Relaxed surfaces of ITl3O6 (R3)

Miller indices refer to the conventional cell with roughly a = 5.6 Å, c = 18.8 Å. A slab's termination, or an adsorbate's site, needn't be the most stable one. Unless it was free, the lattice is the bulk crystal's, which may come from another functional.

A (0001) slab (2 I, 12 O and 6 Tl atoms), relaxed in r2SCAN with the first 8 atoms held:
20
Lattice="5.6097 0 0 -2.8048 4.8581 0 0 0 26.2651" pbc="T T F"
O 0.845 1.939 10.828
O -1.548 3.156 10.828
O 0.703 4.62 10.828
Tl 0 0 12.225
Tl 0 3.239 14.04
O 1.947 0.326 15.468
O 4.354 1.523 15.468
O 2.114 3.009 15.468
Tl 0 0 7.239
O -0.852 1.937 8.633
O 1.553 3.152 8.633
O -0.702 4.627 8.633
Tl 2.805 1.619 9.742
I 0 3.239 9.725
Tl 0 0 16.58
I 2.805 1.619 16.564
O 3.647 0.314 17.663
O 1.253 1.543 17.663
O 3.515 3.001 17.663
Tl 0 3.239 19.062
